Relaxed structures from a DFT study of SiF3 adsorbed on Si-terminated Mo5Si3(110)

They can include metastable forms and reference structures, such as a clean host or a free molecule. Learned potentials proposed many of the starting structures, and made any amorphous part.

A slab (F3Mo30Si25), relaxed in rev-vdW-DF2 with the first 21 atoms held:
58
Lattice="10.0396 0 0 -0.743 10.012 0 0 0 22.5" pbc="T T F"
Si 9.141 0.834 6
Si 7.344 2.503 6
Si 5.547 4.172 6
Si 3.75 5.84 6
Si 1.953 7.509 6
Si 0.156 9.178 6
Mo 6.842 0.161 7.01
Mo 1.4 1.508 7.01
Mo 3.248 3.498 7.01
Mo 7.846 4.845 7.01
Mo -0.346 6.835 7.01
Mo 4.251 8.183 7.01
Si 4.121 0.834 7.129
Si 0.527 4.172 7.129
Si 6.973 7.509 7.129
Mo 8.93 2.409 8.058
Mo 5.758 2.597 8.058
Mo 5.335 5.746 8.058
Mo 2.164 5.935 8.058
Mo 1.741 9.083 8.058
Mo 8.61 9.272 8.058
Mo 4.997 0.007 9.428
Si 0.767 0.839 9.378
Si 7.465 0.834 9.377
Mo 3.232 1.646 9.428
Mo 1.406 3.35 9.423
Si 3.874 4.169 9.378
Si 7.225 4.177 9.399
Mo -0.361 4.991 9.45
Mo 7.855 6.684 9.45
Si 0.269 7.498 9.381
Si 3.631 7.502 9.378
Mo 6.088 8.325 9.423
Mo 8.919 2.441 10.745
Mo 5.733 2.57 10.705
Mo 5.368 5.738 10.745
Mo 2.139 5.922 10.716
Mo 1.737 9.079 10.718
Mo 8.599 9.247 10.717
Mo 6.818 0.122 11.72
Mo 1.389 1.51 11.735
Mo 3.211 3.471 11.72
Mo 4.254 8.172 11.735
Si 4.109 0.821 11.843
Si 0.539 4.159 11.817
Si 6.959 7.521 11.816
Mo 7.827 4.826 11.862
Mo -0.337 6.845 11.866
Si 9.115 0.819 12.732
Si 3.736 5.813 12.732
Si 7.277 2.439 12.764
Si 5.488 4.1 12.764
Si 1.984 7.504 12.758
Si 0.149 9.209 12.758
Si 9.194 6.298 14.231
F 8.057 5.073 14.266
F 0.306 5.676 15.167
F 8.488 7.402 15.165

A slab (F3Mo30Si25), relaxed in rev-vdW-DF2 with the first 21 atoms held:
58
Lattice="10.0396 0 0 -0.743 10.012 0 0 0 22.5" pbc="T T F"
Si 9.141 0.834 6
Si 7.344 2.503 6
Si 5.547 4.172 6
Si 3.75 5.84 6
Si 1.953 7.509 6
Si 0.156 9.178 6
Mo 6.842 0.161 7.01
Mo 1.4 1.508 7.01
Mo 3.248 3.498 7.01
Mo 7.846 4.845 7.01
Mo -0.346 6.835 7.01
Mo 4.251 8.183 7.01
Si 4.121 0.834 7.129
Si 0.527 4.172 7.129
Si 6.973 7.509 7.129
Mo 8.93 2.409 8.058
Mo 5.758 2.597 8.058
Mo 5.335 5.746 8.058
Mo 2.164 5.935 8.058
Mo 1.741 9.083 8.058
Mo 8.61 9.272 8.058
Mo 5 0.012 9.423
Si 0.78 0.84 9.399
Si 7.468 0.832 9.378
Mo 3.233 1.654 9.45
Mo 1.41 3.346 9.45
Si 3.863 4.16 9.381
Si 7.225 4.164 9.378
Mo -0.358 4.987 9.423
Mo 7.848 6.682 9.428
Si 0.277 7.509 9.378
Si 3.618 7.514 9.378
Mo 6.083 8.321 9.428
Mo 8.962 2.401 10.745
Mo 5.734 2.585 10.716
Mo 5.331 5.741 10.718
Mo 2.153 5.909 10.716
Mo 1.731 9.116 10.745
Mo 8.584 9.244 10.706
Mo 6.805 0.134 11.72
Mo 7.849 4.834 11.735
Mo -0.37 6.796 11.72
Mo 4.24 8.185 11.735
Si 4.133 0.822 11.817
Si 0.514 4.183 11.816
Si 6.961 7.496 11.843
Mo 1.382 1.488 11.862
Mo 3.257 3.508 11.866
Si 7.33 2.476 12.732
Si 1.927 7.493 12.732
Si 9.082 0.762 12.764
Si 5.578 4.167 12.758
Si 3.743 5.871 12.758
Si 0.089 9.114 12.764
Si 2.743 2.966 14.231
F 1.61 1.738 14.266
F 3.895 2.35 15.171
F 2.032 4.07 15.161

A slab (F3Mo30Si25), relaxed in rev-vdW-DF2 with the first 21 atoms held:
58
Lattice="10.0396 0 0 -0.743 10.012 0 0 0 22.5" pbc="T T F"
Si 9.141 0.834 6
Si 7.344 2.503 6
Si 5.547 4.172 6
Si 3.75 5.84 6
Si 1.953 7.509 6
Si 0.156 9.178 6
Mo 6.842 0.161 7.01
Mo 1.4 1.508 7.01
Mo 3.248 3.498 7.01
Mo 7.846 4.845 7.01
Mo -0.346 6.835 7.01
Mo 4.251 8.183 7.01
Si 4.121 0.834 7.129
Si 0.527 4.172 7.129
Si 6.973 7.509 7.129
Mo 8.93 2.409 8.058
Mo 5.758 2.597 8.058
Mo 5.335 5.746 8.058
Mo 2.164 5.935 8.058
Mo 1.741 9.083 8.058
Mo 8.61 9.272 8.058
Mo 5.011 0.022 9.428
Si 0.777 0.834 9.378
Si 7.476 0.83 9.378
Mo 3.246 1.661 9.428
Mo 1.412 3.356 9.423
Si 3.868 4.179 9.378
Si 7.231 4.183 9.381
Mo -0.356 4.997 9.45
Mo 7.861 6.69 9.45
Si 0.274 7.504 9.399
Si 3.626 7.511 9.378
Mo 6.094 8.331 9.423
Mo 8.94 2.434 10.717
Mo 5.763 2.602 10.718
Mo 5.36 5.758 10.716
Mo 2.131 5.943 10.745
Mo 1.767 9.111 10.705
Mo 8.62 9.24 10.745
Mo 6.853 0.159 11.735
Mo 1.424 1.547 11.72
Mo 3.245 3.509 11.735
Mo 4.288 8.209 11.72
Si 4.133 0.847 11.843
Si 0.54 4.16 11.817
Si 6.96 7.522 11.816
Mo 7.836 4.836 11.866
Mo -0.328 6.855 11.862
Si 9.167 0.85 12.732
Si 3.763 5.867 12.732
Si 7.351 2.472 12.759
Si 5.516 4.176 12.758
Si 2.012 7.58 12.764
Si 0.223 9.242 12.764
Si 8.334 5.393 14.231
F 9.479 6.611 14.266
F 9.028 4.29 15.176
F 7.18 6.027 15.156

A slab (F3Mo30Si25), relaxed in rev-vdW-DF2 with the first 21 atoms held:
58
Lattice="10.0396 0 0 -0.743 10.012 0 0 0 22.5" pbc="T T F"
Si 9.141 0.834 6
Si 7.344 2.503 6
Si 5.547 4.172 6
Si 3.75 5.84 6
Si 1.953 7.509 6
Si 0.156 9.178 6
Mo 6.842 0.161 7.01
Mo 1.4 1.508 7.01
Mo 3.248 3.498 7.01
Mo 7.846 4.845 7.01
Mo -0.346 6.835 7.01
Mo 4.251 8.183 7.01
Si 4.121 0.834 7.129
Si 0.527 4.172 7.129
Si 6.973 7.509 7.129
Mo 8.93 2.409 8.058
Mo 5.758 2.597 8.058
Mo 5.335 5.746 8.058
Mo 2.164 5.935 8.058
Mo 1.741 9.083 8.058
Mo 8.61 9.272 8.058
Mo 5.003 0.021 9.438
Si 0.773 0.815 9.381
Si 7.482 0.817 9.381
Mo 3.243 1.653 9.427
Mo 1.404 3.346 9.425
Si 3.871 4.17 9.377
Si 7.222 4.174 9.377
Mo -0.349 4.997 9.425
Mo 7.852 6.69 9.427
Si 0.282 7.529 9.38
Si 3.612 7.525 9.381
Mo 6.091 8.322 9.438
Mo 8.942 2.439 10.709
Mo 5.741 2.58 10.725
Mo 5.352 5.762 10.723
Mo 2.151 5.905 10.713
Mo 1.76 9.108 10.778
Mo 8.592 9.247 10.777
Mo 6.83 0.162 11.733
Mo 1.407 1.56 11.715
Mo 3.24 3.482 11.733
Mo 7.853 4.861 11.732
Mo -0.35 6.782 11.712
Mo 4.267 8.181 11.733
Si 0.527 4.171 11.849
Si 6.979 7.506 11.848
Si 4.116 0.836 11.85
Si 9.142 0.902 12.73
Si 7.34 2.512 12.747
Si 3.756 5.831 12.746
Si 1.956 7.447 12.737
Si 5.547 4.172 12.751
Si 0.158 9.183 12.817
Si 0.241 9.123 15.151
F -0.091 7.68 15.743
F 1.693 9.525 15.676
F 9.99 0.117 15.835
